Relaxed structures from a DFT study of (CH3)2NNH2 adsorbed on N-terminated ε-TaN(10-11)

They can include metastable forms and reference structures, such as a clean host or a free molecule. Learned potentials proposed many of the starting structures, and made any amorphous part.

A slab (C2H8N50Ta48), relaxed in rev-vdW-DF2 with the first 56 atoms held:
108
Lattice="10.7408 0 0 0 10.4199 0 0 0 25" pbc="T T F"
N 3.712 1.023 6
N 9.083 3.628 6
N 3.712 6.233 6
N 9.083 8.838 6
Ta 5.541 0 6.553
Ta 0.17 2.605 6.553
Ta 5.541 5.21 6.553
Ta 0.17 7.815 6.553
Ta 2.224 0 6.961
N 7.594 0.559 6.961
Ta 7.594 2.605 6.961
N 2.224 3.164 6.961
Ta 2.224 5.21 6.961
N 7.594 5.769 6.961
Ta 7.594 7.815 6.961
N 2.224 8.374 6.961
Ta 9.648 0 7.369
Ta 4.277 2.605 7.369
Ta 9.648 5.21 7.369
Ta 4.277 7.815 7.369
N 0.735 1.023 7.922
N 6.106 3.628 7.922
N 0.735 6.233 7.922
N 6.106 8.838 7.922
N 5.292 1.023 8.447
N 10.662 3.628 8.447
N 5.292 6.233 8.447
N 10.662 8.838 8.447
Ta 7.12 0 9
Ta 1.75 2.605 9
Ta 7.12 5.21 9
Ta 1.75 7.815 9
Ta 3.803 0 9.408
N 9.174 0.559 9.408
Ta 9.174 2.605 9.408
N 3.803 3.164 9.408
Ta 3.803 5.21 9.408
N 9.174 5.769 9.408
Ta 9.174 7.815 9.408
N 3.803 8.374 9.408
Ta 0.486 0 9.816
Ta 5.857 2.605 9.816
Ta 0.486 5.21 9.816
Ta 5.857 7.815 9.816
N 2.315 1.023 10.369
N 7.685 3.628 10.369
N 2.315 6.233 10.369
N 7.685 8.838 10.369
N 6.872 1.023 10.894
N 1.501 3.628 10.894
N 6.872 6.233 10.894
N 1.501 8.838 10.894
Ta 8.7 0 11.447
Ta 3.33 2.605 11.447
Ta 8.7 5.21 11.447
Ta 3.33 7.815 11.447
Ta 5.389 5.2 11.849
N 0.008 5.764 11.842
Ta 5.386 10.409 11.845
N 0.013 0.553 11.856
Ta 0.02 2.591 11.851
N 5.378 3.16 11.852
Ta 0.014 7.807 11.853
N 5.388 8.367 11.861
Ta 7.433 2.606 12.27
Ta 2.066 5.206 12.264
Ta 7.445 7.813 12.277
Ta 2.068 10.418 12.264
N 3.904 1.024 12.79
N 9.27 3.626 12.785
N 3.901 6.231 12.792
N 9.273 8.851 12.787
N 8.409 0.999 13.325
N 3.042 3.601 13.339
N 3.042 8.813 13.333
N 8.42 6.193 13.388
Ta 10.352 0.018 13.931
Ta 4.977 2.628 13.936
Ta 10.367 5.229 13.902
Ta 4.978 7.848 13.932
Ta 6.855 0.011 14.265
N 1.636 0.6 14.317
Ta 1.485 2.607 14.276
N 7.011 3.187 14.345
Ta 6.832 5.19 14.313
N 1.645 5.797 14.323
Ta 1.49 7.808 14.261
N 6.998 8.428 14.302
Ta 3.73 0.031 14.591
Ta 9.118 2.608 14.575
Ta 3.729 5.237 14.586
Ta 9.112 7.822 14.633
N 5.369 0.989 15.166
N 10.722 3.608 15.181
N 5.324 6.224 15.186
N 0.018 8.802 15.159
H 8.791 5.121 16.44
N 7.947 5.716 16.489
H 6.449 7.789 16.7
N 8.441 7.077 16.756
H 7.371 5.41 17.295
H 10.382 6.418 17.265
C 7.325 7.85 17.355
H 7.648 8.895 17.453
C 9.578 7.02 17.71
H 9.948 8.042 17.86
H 7.083 7.441 18.353
H 9.246 6.586 18.669

A slab (C2H8N50Ta48), relaxed in rev-vdW-DF2 with the first 56 atoms held:
108
Lattice="10.7408 0 0 0 10.4199 0 0 0 25" pbc="T T F"
N 3.712 1.023 6
N 9.083 3.628 6
N 3.712 6.233 6
N 9.083 8.838 6
Ta 5.541 0 6.553
Ta 0.17 2.605 6.553
Ta 5.541 5.21 6.553
Ta 0.17 7.815 6.553
Ta 2.224 0 6.961
N 7.594 0.559 6.961
Ta 7.594 2.605 6.961
N 2.224 3.164 6.961
Ta 2.224 5.21 6.961
N 7.594 5.769 6.961
Ta 7.594 7.815 6.961
N 2.224 8.374 6.961
Ta 9.648 0 7.369
Ta 4.277 2.605 7.369
Ta 9.648 5.21 7.369
Ta 4.277 7.815 7.369
N 0.735 1.023 7.922
N 6.106 3.628 7.922
N 0.735 6.233 7.922
N 6.106 8.838 7.922
N 5.292 1.023 8.447
N 10.662 3.628 8.447
N 5.292 6.233 8.447
N 10.662 8.838 8.447
Ta 7.12 0 9
Ta 1.75 2.605 9
Ta 7.12 5.21 9
Ta 1.75 7.815 9
Ta 3.803 0 9.408
N 9.174 0.559 9.408
Ta 9.174 2.605 9.408
N 3.803 3.164 9.408
Ta 3.803 5.21 9.408
N 9.174 5.769 9.408
Ta 9.174 7.815 9.408
N 3.803 8.374 9.408
Ta 0.486 0 9.816
Ta 5.857 2.605 9.816
Ta 0.486 5.21 9.816
Ta 5.857 7.815 9.816
N 2.315 1.023 10.369
N 7.685 3.628 10.369
N 2.315 6.233 10.369
N 7.685 8.838 10.369
N 6.872 1.023 10.894
N 1.501 3.628 10.894
N 6.872 6.233 10.894
N 1.501 8.838 10.894
Ta 8.7 0 11.447
Ta 3.33 2.605 11.447
Ta 8.7 5.21 11.447
Ta 3.33 7.815 11.447
N 5.376 3.156 11.844
Ta 5.385 5.201 11.85
Ta 0.017 7.802 11.847
Ta 5.39 10.404 11.849
N 0.009 0.556 11.854
Ta 0.024 2.595 11.856
N 0.017 5.76 11.864
N 5.384 8.367 11.856
Ta 7.433 2.601 12.261
Ta 2.074 5.21 12.28
Ta 7.439 7.813 12.264
Ta 2.062 10.417 12.269
N 3.899 1.017 12.787
N 9.269 3.623 12.794
N 3.905 6.246 12.784
N 9.276 8.839 12.791
N 8.409 0.998 13.33
N 8.417 6.21 13.331
N 3.039 8.814 13.333
N 3.052 3.596 13.368
Ta 10.343 0.022 13.935
Ta 4.986 2.621 13.907
Ta 10.346 5.242 13.937
Ta 4.984 7.831 13.931
N 1.632 0.587 14.334
Ta 1.49 2.586 14.319
N 7.004 3.19 14.325
Ta 6.866 5.202 14.255
N 1.631 5.813 14.329
Ta 1.487 7.822 14.267
N 7.007 8.409 14.318
Ta 6.861 10.418 14.272
Ta 3.739 0.021 14.586
Ta 9.08 2.624 14.585
Ta 3.758 5.212 14.629
Ta 9.103 7.847 14.591
N 5.367 0.994 15.169
N 10.669 3.608 15.174
N 5.402 6.197 15.158
N 0.003 8.804 15.164
H 1.275 4.276 16.431
N 2.144 3.72 16.53
N 3.264 4.623 16.805
H 4.581 2.969 16.909
H 1.997 6.281 17.161
H 2.012 3.085 17.335
C 4.332 3.863 17.492
H 5.219 4.506 17.557
C 2.822 5.754 17.658
H 3.669 6.444 17.767
H 3.992 3.586 18.509
H 2.498 5.385 18.646

A slab (C2H8N50Ta48), relaxed in rev-vdW-DF2 with the first 56 atoms held:
108
Lattice="10.7408 0 0 0 10.4199 0 0 0 25" pbc="T T F"
N 3.712 1.023 6
N 9.083 3.628 6
N 3.712 6.233 6
N 9.083 8.838 6
Ta 5.541 0 6.553
Ta 0.17 2.605 6.553
Ta 5.541 5.21 6.553
Ta 0.17 7.815 6.553
Ta 2.224 0 6.961
N 7.594 0.559 6.961
Ta 7.594 2.605 6.961
N 2.224 3.164 6.961
Ta 2.224 5.21 6.961
N 7.594 5.769 6.961
Ta 7.594 7.815 6.961
N 2.224 8.374 6.961
Ta 9.648 0 7.369
Ta 4.277 2.605 7.369
Ta 9.648 5.21 7.369
Ta 4.277 7.815 7.369
N 0.735 1.023 7.922
N 6.106 3.628 7.922
N 0.735 6.233 7.922
N 6.106 8.838 7.922
N 5.292 1.023 8.447
N 10.662 3.628 8.447
N 5.292 6.233 8.447
N 10.662 8.838 8.447
Ta 7.12 0 9
Ta 1.75 2.605 9
Ta 7.12 5.21 9
Ta 1.75 7.815 9
Ta 3.803 0 9.408
N 9.174 0.559 9.408
Ta 9.174 2.605 9.408
N 3.803 3.164 9.408
Ta 3.803 5.21 9.408
N 9.174 5.769 9.408
Ta 9.174 7.815 9.408
N 3.803 8.374 9.408
Ta 0.486 0 9.816
Ta 5.857 2.605 9.816
Ta 0.486 5.21 9.816
Ta 5.857 7.815 9.816
N 2.315 1.023 10.369
N 7.685 3.628 10.369
N 2.315 6.233 10.369
N 7.685 8.838 10.369
N 6.872 1.023 10.894
N 1.501 3.628 10.894
N 6.872 6.233 10.894
N 1.501 8.838 10.894
Ta 8.7 0 11.447
Ta 3.33 2.605 11.447
Ta 8.7 5.21 11.447
Ta 3.33 7.815 11.447
Ta 0.019 2.591 11.85
Ta 0.017 7.804 11.848
N 0.011 0.55 11.855
N 5.379 3.155 11.858
Ta 5.39 5.195 11.854
N 0.01 5.765 11.86
N 5.385 8.375 11.855
Ta 5.389 10.413 11.853
Ta 7.436 2.599 12.267
Ta 2.066 5.208 12.271
Ta 7.446 7.812 12.254
Ta 2.065 10.416 12.268
N 3.905 1.023 12.8
N 9.276 3.626 12.793
N 3.905 6.232 12.795
N 9.274 8.837 12.792
N 8.404 0.996 13.334
N 3.045 3.606 13.345
N 8.417 6.211 13.348
N 3.037 8.813 13.336
Ta 10.341 0.013 13.926
Ta 4.982 2.616 13.938
Ta 10.347 5.23 13.937
Ta 4.972 7.841 13.92
N 6.976 8.411 14.229
N 1.631 0.586 14.324
Ta 1.494 2.596 14.271
N 7.009 3.186 14.329
Ta 6.871 5.194 14.264
N 1.636 5.806 14.327
Ta 1.479 7.816 14.275
Ta 6.894 10.414 14.327
Ta 3.73 0.026 14.596
Ta 9.106 2.631 14.589
Ta 3.743 5.248 14.597
Ta 9.05 7.85 14.657
N 5.36 0.981 15.186
N 0.007 3.584 15.161
N 5.397 6.204 15.176
N 10.727 8.797 15.164
H 7.111 7.437 16.479
N 7.933 8.037 16.67
N 7.41 9.395 16.892
H 9.366 10.17 17.004
H 5.429 8.727 17.147
H 8.371 7.693 17.541
C 8.442 10.163 17.596
H 8.082 0.774 17.71
C 6.179 9.321 17.693
H 5.79 10.341 17.809
H 8.635 9.736 18.603
H 6.371 8.875 18.689

A slab (C2H8N50Ta48), relaxed in rev-vdW-DF2 with the first 56 atoms held:
108
Lattice="10.7408 0 0 0 10.4199 0 0 0 25" pbc="T T F"
N 3.712 1.023 6
N 9.083 3.628 6
N 3.712 6.233 6
N 9.083 8.838 6
Ta 5.541 0 6.553
Ta 0.17 2.605 6.553
Ta 5.541 5.21 6.553
Ta 0.17 7.815 6.553
Ta 2.224 0 6.961
N 7.594 0.559 6.961
Ta 7.594 2.605 6.961
N 2.224 3.164 6.961
Ta 2.224 5.21 6.961
N 7.594 5.769 6.961
Ta 7.594 7.815 6.961
N 2.224 8.374 6.961
Ta 9.648 0 7.369
Ta 4.277 2.605 7.369
Ta 9.648 5.21 7.369
Ta 4.277 7.815 7.369
N 0.735 1.023 7.922
N 6.106 3.628 7.922
N 0.735 6.233 7.922
N 6.106 8.838 7.922
N 5.292 1.023 8.447
N 10.662 3.628 8.447
N 5.292 6.233 8.447
N 10.662 8.838 8.447
Ta 7.12 0 9
Ta 1.75 2.605 9
Ta 7.12 5.21 9
Ta 1.75 7.815 9
Ta 3.803 0 9.408
N 9.174 0.559 9.408
Ta 9.174 2.605 9.408
N 3.803 3.164 9.408
Ta 3.803 5.21 9.408
N 9.174 5.769 9.408
Ta 9.174 7.815 9.408
N 3.803 8.374 9.408
Ta 0.486 0 9.816
Ta 5.857 2.605 9.816
Ta 0.486 5.21 9.816
Ta 5.857 7.815 9.816
N 2.315 1.023 10.369
N 7.685 3.628 10.369
N 2.315 6.233 10.369
N 7.685 8.838 10.369
N 6.872 1.023 10.894
N 1.501 3.628 10.894
N 6.872 6.233 10.894
N 1.501 8.838 10.894
Ta 8.7 0 11.447
Ta 3.33 2.605 11.447
Ta 8.7 5.21 11.447
Ta 3.33 7.815 11.447
Ta 0.018 2.591 11.85
Ta 5.384 10.41 11.845
N 0.012 0.552 11.854
N 5.378 3.152 11.851
Ta 5.394 5.194 11.854
N 0.005 5.761 11.851
Ta 0.014 7.804 11.852
N 5.387 8.37 11.864
Ta 2.067 0 12.265
Ta 7.434 2.597 12.262
Ta 2.064 5.206 12.266
Ta 7.446 7.818 12.279
N 3.9 1.026 12.792
N 9.269 3.627 12.791
N 3.906 6.232 12.797
N 9.272 8.839 12.811
N 8.415 1.003 13.322
N 3.04 3.609 13.336
N 3.039 8.814 13.334
N 8.421 6.204 13.374
Ta 10.354 0.016 13.931
Ta 4.969 2.624 13.932
Ta 10.355 5.227 13.926
Ta 4.975 7.855 13.934
Ta 6.849 5.172 14.246
Ta 6.854 0.029 14.251
N 1.637 0.598 14.315
Ta 1.488 2.608 14.273
N 6.999 3.165 14.319
N 1.637 5.79 14.329
Ta 1.484 7.804 14.258
N 6.974 8.451 14.298
Ta 3.728 0.029 14.591
Ta 9.101 2.629 14.587
Ta 3.733 5.237 14.586
Ta 9.069 7.827 14.68
N 0.035 8.812 15.138
N 5.362 0.992 15.168
N 10.737 3.594 15.169
N 5.379 6.196 15.17
H 6.815 6.956 16.415
N 7.839 6.79 16.481
N 8.562 7.989 16.901
H 6.798 9.15 16.929
H 8.036 5.999 17.107
H 10.279 6.828 17.275
C 7.685 8.975 17.553
H 8.245 9.915 17.643
C 9.701 7.625 17.763
H 10.343 8.508 17.857
H 7.375 8.613 18.55
H 9.338 7.296 18.755

A slab (C2H8N50Ta48), relaxed in rev-vdW-DF2 with the first 56 atoms held:
108
Lattice="10.7408 0 0 0 10.4199 0 0 0 25" pbc="T T F"
N 3.712 1.023 6
N 9.083 3.628 6
N 3.712 6.233 6
N 9.083 8.838 6
Ta 5.541 0 6.553
Ta 0.17 2.605 6.553
Ta 5.541 5.21 6.553
Ta 0.17 7.815 6.553
Ta 2.224 0 6.961
N 7.594 0.559 6.961
Ta 7.594 2.605 6.961
N 2.224 3.164 6.961
Ta 2.224 5.21 6.961
N 7.594 5.769 6.961
Ta 7.594 7.815 6.961
N 2.224 8.374 6.961
Ta 9.648 0 7.369
Ta 4.277 2.605 7.369
Ta 9.648 5.21 7.369
Ta 4.277 7.815 7.369
N 0.735 1.023 7.922
N 6.106 3.628 7.922
N 0.735 6.233 7.922
N 6.106 8.838 7.922
N 5.292 1.023 8.447
N 10.662 3.628 8.447
N 5.292 6.233 8.447
N 10.662 8.838 8.447
Ta 7.12 0 9
Ta 1.75 2.605 9
Ta 7.12 5.21 9
Ta 1.75 7.815 9
Ta 3.803 0 9.408
N 9.174 0.559 9.408
Ta 9.174 2.605 9.408
N 3.803 3.164 9.408
Ta 3.803 5.21 9.408
N 9.174 5.769 9.408
Ta 9.174 7.815 9.408
N 3.803 8.374 9.408
Ta 0.486 0 9.816
Ta 5.857 2.605 9.816
Ta 0.486 5.21 9.816
Ta 5.857 7.815 9.816
N 2.315 1.023 10.369
N 7.685 3.628 10.369
N 2.315 6.233 10.369
N 7.685 8.838 10.369
N 6.872 1.023 10.894
N 1.501 3.628 10.894
N 6.872 6.233 10.894
N 1.501 8.838 10.894
Ta 8.7 0 11.447
Ta 3.33 2.605 11.447
Ta 8.7 5.21 11.447
Ta 3.33 7.815 11.447
N 5.376 3.16 11.849
Ta 0.013 7.808 11.844
Ta 5.391 10.404 11.847
N 0.009 0.551 11.856
Ta 0.027 2.591 11.856
Ta 5.383 5.202 11.854
N 0.017 5.768 11.859
N 5.383 8.365 11.857
Ta 7.436 2.603 12.265
Ta 2.073 5.208 12.272
Ta 7.437 7.81 12.264
Ta 2.064 10.419 12.269
N 3.904 1.019 12.786
N 9.277 3.627 12.792
N 3.902 6.243 12.794
N 9.27 8.839 12.793
N 8.416 1.002 13.337
N 8.412 6.206 13.334
N 3.043 8.817 13.324
N 3.039 3.59 13.382
Ta 10.345 0.022 13.938
Ta 4.988 2.623 13.911
Ta 10.348 5.247 13.928
Ta 4.978 7.826 13.932
N 1.642 0.568 14.345
Ta 1.488 2.572 14.309
N 7.013 3.191 14.323
Ta 6.862 5.2 14.267
N 1.614 5.845 14.277
Ta 1.485 7.839 14.264
N 7.001 8.403 14.318
Ta 6.866 10.412 14.266
Ta 3.748 0.011 14.578
Ta 9.104 2.638 14.583
Ta 9.097 7.845 14.595
Ta 3.733 5.222 14.651
N 5.375 0.985 15.159
N 10.721 3.617 15.166
N 5.381 6.184 15.164
N 10.732 8.804 15.169
H 1.726 5.073 16.419
N 2.648 4.654 16.628
H 4.439 2.816 16.761
N 2.378 3.238 16.904
C 3.604 2.651 17.456
H 0.386 3.604 17.471
H 3.011 5.109 17.487
H 3.454 1.57 17.579
C 1.283 3.125 17.882
H 1.074 2.058 18.035
H 3.84 3.096 18.444
H 1.568 3.584 18.849
